Relaxed crystal structures

RbNa2As (Pmmn), relaxed in r2SCAN+rVV10:
{"group": "Pmmn", "origin": 2, "cell": {"a": 5.054, "b": 6.829, "c": 7.207}, "sites": [["Rb", "2a", 0.25, 0.25, 0.0735], ["Na", "4e", 0.25, 0.0294, 0.6123], ["As", "2b", 0.25, 0.75, 0.2953]]}

Li2RhAs (F-43m), relaxed in r2SCAN+rVV10:
{"group": "F-43m", "cell": {"a": 5.902}, "sites": [["As", "4a", 0, 0, 0], ["Li", "4b", 0.5, 0.5, 0.5], ["Rh", "4c", 0.25, 0.25, 0.25], ["Li", "4d", 0.75, 0.75, 0.75]]}

La2AsN (R-3m), relaxed in r2SCAN+rVV10:
{"group": "R-3m", "cell": {"a": 4.012, "c": 20.147}, "sites": [["N", "3a", 0, 0, 0], ["As", "3b", 0, 0, 0.5], ["La", "6c", 0, 0, 0.2617]]}

Ru2AsP (P21/m), relaxed in r2SCAN+rVV10:
{"group": "P2_1/m", "cell": {"a": 5.604, "b": 3.249, "c": 6.249, "beta": 89.97}, "sites": [["Ru", "2e", -0.0068, 0.25, 0.2191], ["Ru", "2e", 0.498, 0.25, 0.307], ["P", "2e", 0.1944, 0.25, 0.5663], ["As", "2e", 0.6946, 0.25, 0.9316]]}

Ca2IrAs (Amm2), relaxed in r2SCAN+rVV10:
{"group": "Amm2", "cell": {"a": 3.917, "b": 4.441, "c": 10.63}, "sites": [["Ca", "2a", 0, 0, 0.138], ["Ir", "2a", 0, 0, 0.4235], ["Ca", "2b", 0.5, 0, 0.8525], ["As", "2b", 0.5, 0, 0.5575]]}

Ca2IrAs (Cmcm), relaxed in r2SCAN+rVV10:
{"group": "Cmcm", "cell": {"a": 8.57, "b": 6.909, "c": 5.678}, "sites": [["Ir", "4a", 0, 0, 0], ["As", "4c", 0, 0.298, 0.25], ["Ca", "8g", 0.1832, 0.664, 0.25]]}

ThRh2As (Pnma), relaxed in r2SCAN:
{"group": "Pnma", "cell": {"a": 7.463, "b": 6.885, "c": 5.757}, "sites": [["Th", "4c", 0.0324, 0.25, 0.155], ["Rh", "8d", 0.1864, 0.0454, 0.5805], ["As", "4c", 0.3853, 0.25, 0.8396]]}

ThRh2As (Pnma), relaxed in r2SCAN+rVV10:
{"group": "Pnma", "cell": {"a": 7.427, "b": 6.867, "c": 5.737}, "sites": [["Th", "4c", 0.0318, 0.25, 0.1542], ["Rh", "8d", 0.1861, 0.0455, 0.5809], ["As", "4c", 0.3856, 0.25, 0.8398]]}

LaRh2As (Pnma), relaxed in r2SCAN+rVV10:
{"group": "Pnma", "cell": {"a": 7.575, "b": 6.784, "c": 5.762}, "sites": [["La", "4c", 0.0267, 0.25, 0.149], ["Rh", "8d", 0.1684, 0.0491, 0.595], ["As", "4c", 0.3752, 0.25, 0.8466]]}

LaRh2As (Cmcm), relaxed in r2SCAN+rVV10:
{"group": "Cmcm", "cell": {"a": 4.075, "b": 18.65, "c": 4.042}, "sites": [["La", "4c", 0, 0.0979, 0.25], ["Rh", "4c", 0, 0.4551, 0.25], ["Rh", "4c", 0, 0.7507, 0.25], ["As", "4c", 0, 0.3252, 0.25]]}

ThIr2As (Cmcm), relaxed in r2SCAN:
{"group": "Cmcm", "cell": {"a": 4.048, "b": 18.657, "c": 4.087}, "sites": [["Th", "4c", 0, 0.1012, 0.25], ["Ir", "4c", 0, 0.4564, 0.25], ["Ir", "4c", 0, 0.7526, 0.25], ["As", "4c", 0, 0.3267, 0.25]]}

ThRh2As (Cmcm), relaxed in r2SCAN+rVV10:
{"group": "Cmcm", "cell": {"a": 3.95, "b": 19.084, "c": 4.018}, "sites": [["Th", "4c", 0, 0.0985, 0.25], ["Rh", "4c", 0, 0.4518, 0.25], ["Rh", "4c", 0, 0.7504, 0.25], ["As", "4c", 0, 0.3247, 0.25]]}

ThPt2As (Pnma), relaxed in r2SCAN:
{"group": "Pnma", "cell": {"a": 8.265, "b": 7.438, "c": 5.507}, "sites": [["Th", "4c", 0.0254, 0.25, 0.1643], ["Pt", "8d", 0.2431, 0.0209, 0.586], ["As", "4c", 0.3836, 0.25, 0.8428]]}

CaPt2As (Pnma), relaxed in r2SCAN+rVV10:
{"group": "Pnma", "cell": {"a": 7.491, "b": 6.978, "c": 5.593}, "sites": [["Ca", "4c", 0.0214, 0.25, 0.1339], ["Pt", "8d", 0.1816, 0.0495, 0.5828], ["As", "4c", 0.3727, 0.25, 0.8614]]}

ThIr2As (P21/c), relaxed in r2SCAN:
{"group": "P2_1/c", "cell": {"a": 6.971, "b": 5.65, "c": 8.034, "beta": 95.9}, "sites": [["Th", "4e", 0.2451, 0.1641, 0.0273], ["Ir", "4e", 0.0256, 0.5446, 0.2363], ["Ir", "4e", 0.4261, 0.6146, 0.1409], ["As", "4e", 0.2795, 0.8398, 0.3512]]}

ThRh2As (P21/c), relaxed in r2SCAN+rVV10:
{"group": "P2_1/c", "cell": {"a": 6.892, "b": 5.665, "c": 7.748, "beta": 94.18}, "sites": [["Th", "4e", 0.2472, 0.1634, 0.0292], ["Rh", "4e", 0.0297, 0.5506, 0.2271], ["Rh", "4e", 0.4362, 0.5973, 0.156], ["As", "4e", 0.2724, 0.8351, 0.3643]]}

CeRh2As (Pnma), relaxed in r2SCAN:
{"group": "Pnma", "cell": {"a": 7.468, "b": 6.81, "c": 5.647}, "sites": [["Ce", "4c", 0.0321, 0.25, 0.1541], ["Rh", "8d", 0.1763, 0.0455, 0.5891], ["As", "4c", 0.3823, 0.25, 0.8389]]}

ThRh2As (Pna21), relaxed in r2SCAN+rVV10:
{"group": "Pna2_1", "cell": {"a": 14.891, "b": 6.869, "c": 5.736}, "sites": [["Th", "4a", 0.1095, 0.2395, 0.985], ["Th", "4a", 0.1409, 0.7377, 0.2945], ["Rh", "4a", 0.0243, 0.4622, 0.5677], ["Rh", "4a", 0.0382, 0.053, 0.553], ["Rh", "4a", 0.2166, 0.9408, 0.7175], ["Rh", "4a", 0.2187, 0.5319, 0.7223], ["As", "4a", 0.0668, 0.7563, 0.7999], ["As", "4a", 0.1835, 0.2429, 0.479]]}

YRh2As (Pnma), relaxed in r2SCAN+rVV10:
{"group": "Pnma", "cell": {"a": 7.223, "b": 6.928, "c": 5.467}, "sites": [["Y", "4c", 0.0204, 0.25, 0.1321], ["Rh", "8d", 0.1765, 0.0496, 0.5967], ["As", "4c", 0.3791, 0.25, 0.8652]]}
